Relaxed structures: Pbca HfO2(001) on Fm-3m SrO(100)

1 cell of HfO2(001) on 4 of SrO(100), with [100] along [001]; the film is strained by +3.3% and +2.2% in the plane and −1.8% along its normal. The learned potential PET-MAD placed the film on the substrate, for up to three pairs of terminations. DFT then relaxed up to 6 Å on each side of the interface, with the rest of the substrate held and the rest of the film rigid, and the same atoms of each slab alone.

The interface (28 Hf, 84 O and 28 Sr atoms), relaxed in r2SCAN+rVV10:
140
Lattice="3.6408 3.6408 0 -7.2816 7.2816 0 0 0 48" pbc="T T F"
Sr 0 0 6.738
Sr -3.641 3.641 6.738
Sr 0 3.641 6.738
Sr -3.641 7.282 6.738
O -1.822 5.457 6.809
O 1.819 5.457 6.809
O -5.462 9.098 6.809
O -1.821 9.098 6.809
O -0.001 0.001 9.29
Sr -1.82 1.822 9.288
Sr 1.821 1.822 9.288
O -3.642 3.642 9.29
O -0.001 3.642 9.29
Sr -5.461 5.463 9.288
Sr -1.82 5.463 9.288
O -3.642 7.283 9.29
Sr 0 0 11.87
O -1.82 1.82 11.87
O 1.82 1.82 11.87
Sr -3.641 3.641 11.87
Sr 0 3.641 11.87
O -5.461 5.461 11.87
O -1.82 5.461 11.87
Sr -3.641 7.282 11.87
O 0 0 14.444
Sr -1.82 1.82 14.444
Sr 1.82 1.82 14.444
O -3.641 3.641 14.444
O 0 3.641 14.444
Sr -5.461 5.461 14.444
Sr -1.82 5.461 14.444
O -3.641 7.282 14.444
Sr 0 0 17.018
O -1.82 1.82 17.018
O 1.82 1.82 17.018
Sr -3.641 3.641 17.018
Sr 0 3.641 17.018
O -5.461 5.461 17.018
O -1.82 5.461 17.018
Sr -3.641 7.282 17.018
O 0.005 0.006 19.574
O -0.055 3.571 19.584
Sr 1.772 5.415 19.585
Sr -5.414 5.511 19.584
Sr -1.825 5.452 19.576
O -3.569 7.338 19.583
O -0.005 7.277 19.575
Sr -5.451 9.108 19.576
O 1.571 5.238 21.975
O -5.235 5.714 21.974
Sr 0.023 0.043 22.174
Sr -0.134 3.542 22.161
Sr -0.04 7.262 22.174
Sr -3.538 7.419 22.159
O -1.8 5.341 22.468
O -5.338 9.085 22.468
O -0.099 1.869 23.883
O -1.866 7.384 23.883
O -2.447 3.544 24.266
O -3.54 9.731 24.265
Hf 1.824 1.83 24.625
Hf -1.826 5.462 24.625
Hf -1.693 1.899 25.052
Hf -1.895 8.978 25.052
O -0.053 4.75 25.247
O -4.747 7.338 25.247
O 1.981 3.515 26.041
O -3.511 5.305 26.041
O 0.246 1.647 26.237
O -1.643 7.041 26.236
O -1.876 2.993 26.78
O -2.991 9.162 26.779
Hf 0.164 3.516 27.22
Hf -3.511 7.122 27.22
Hf 0.002 0.047 27.552
Hf -0.043 7.284 27.553
O -0.608 5.262 28.041
O -5.259 7.892 28.042
O 1.768 3.746 28.594
O -3.741 5.52 28.594
O -0.074 1.972 28.768
O -1.966 7.36 28.768
O -2.473 3.425 29.31
O -3.421 9.75 29.307
Hf 1.83 1.843 29.793
Hf -1.836 5.458 29.793
Hf 1.931 5.33 30.142
Hf -5.323 5.357 30.14
O -0.097 4.699 30.625
O -4.687 7.389 30.625
O 0.204 1.613 31.198
O -1.602 7.084 31.198
O 2.026 3.434 31.297
O -3.423 5.264 31.297
O -1.918 2.879 31.871
O -2.866 9.21 31.87
Hf 0.113 3.507 32.354
Hf -3.502 7.176 32.355
Hf 0.01 0.022 32.701
Hf -0.017 7.278 32.7
O -0.653 5.245 33.183
O -5.242 7.934 33.185
O 1.736 3.736 33.758
O -3.737 5.549 33.757
O -0.085 1.915 33.855
O -1.917 7.369 33.857
O -2.473 3.425 34.431
O -3.421 9.75 34.427
Hf 1.83 1.843 34.913
Hf -1.836 5.458 34.914
Hf 1.931 5.33 35.262
Hf -5.323 5.357 35.26
O -0.097 4.699 35.745
O -4.687 7.389 35.745
O 0.192 1.542 36.28
O -1.535 7.098 36.28
O 1.968 3.417 36.467
O -3.41 5.321 36.467
O -1.867 2.963 36.972
O -2.954 9.161 36.972
Hf 0.103 3.508 37.501
Hf -3.5 7.188 37.499
Hf 3.533 3.563 37.859
Hf -3.554 3.758 37.858
O -0.339 5.38 38.387
O -5.37 7.629 38.387
O -0.116 1.817 38.772
O -1.807 7.407 38.77
O 1.69 3.648 39.045
O -3.636 5.601 39.044
O -2.178 3.664 39.624
O -3.654 9.469 39.624
Hf -1.525 5.689 40.088
Hf -5.681 8.813 40.091
Hf -1.741 1.782 40.228
Hf -1.774 9.03 40.226
O 0.103 5.145 41.044
O -5.136 7.185 41.046
O -1.742 7.362 41.25
O -0.073 1.748 41.25

The strained slab of Pbca HfO2(001) alone (28 Hf and 56 O atoms), relaxed in r2SCAN+rVV10:
84
Lattice="3.6408 3.6408 0 -7.2816 7.2816 0 0 0 30.72" pbc="T T F"
O 0.212 1.804 6.645
O -1.799 7.075 6.645
O -2.033 3.625 6.862
O -3.619 9.319 6.861
Hf -1.741 5.418 7.671
Hf -5.413 9.029 7.67
Hf -1.474 1.996 7.794
Hf -1.99 8.76 7.794
O 0.143 4.98 8.271
O -4.975 7.145 8.272
O 2.083 3.525 8.855
O -3.519 5.205 8.855
O 0.247 1.718 9.119
O -1.713 7.04 9.119
O -1.784 3.18 9.507
O -3.175 9.072 9.505
Hf 0.238 3.606 10.039
Hf -3.6 7.051 10.038
Hf -7.256 7.297 10.382
Hf -0.01 7.263 10.383
O -0.571 5.293 10.913
O -5.288 7.857 10.915
O 1.804 3.76 11.423
O -3.751 5.487 11.423
O -0.064 1.998 11.612
O -1.988 7.354 11.612
O -2.47 3.424 12.144
O -3.418 9.75 12.141
Hf 1.833 1.843 12.626
Hf -1.833 5.458 12.627
Hf 1.935 5.329 12.976
Hf -5.32 5.357 12.974
O -0.094 4.699 13.459
O -4.684 7.389 13.458
O 0.208 1.613 14.032
O -1.599 7.083 14.032
O 2.029 3.433 14.13
O -3.42 5.264 14.131
O -1.914 2.879 14.704
O -2.862 9.21 14.704
Hf 0.116 3.506 15.188
Hf -3.499 7.176 15.188
Hf 0.013 0.021 15.535
Hf -0.014 7.277 15.534
O -0.65 5.245 16.017
O -5.239 7.933 16.018
O 1.739 3.736 16.592
O -3.734 5.549 16.591
O -0.081 1.915 16.689
O -1.914 7.369 16.691
O -2.47 3.424 17.264
O -3.418 9.75 17.261
Hf 1.833 1.843 17.747
Hf -1.833 5.458 17.747
Hf 1.935 5.329 18.096
Hf -5.32 5.357 18.094
O -0.094 4.699 18.579
O -4.684 7.389 18.579
O 0.195 1.541 19.113
O -1.532 7.098 19.113
O 1.971 3.416 19.301
O -3.406 5.321 19.3
O -1.864 2.962 19.806
O -2.951 9.16 19.805
Hf 0.107 3.508 20.335
Hf -3.496 7.187 20.333
Hf 3.536 3.563 20.692
Hf -3.551 3.758 20.692
O -0.336 5.379 21.221
O -5.366 7.629 21.221
O -0.113 1.817 21.605
O -1.804 7.407 21.603
O 1.693 3.648 21.878
O -3.633 5.601 21.878
O -2.175 3.663 22.458
O -3.651 9.469 22.458
Hf -1.521 5.688 22.922
Hf -5.677 8.812 22.924
Hf -1.738 1.782 23.061
Hf -1.771 9.03 23.06
O 0.106 5.144 23.877
O -5.133 7.184 23.88
O -0.07 1.748 24.084
O -1.739 7.361 24.084
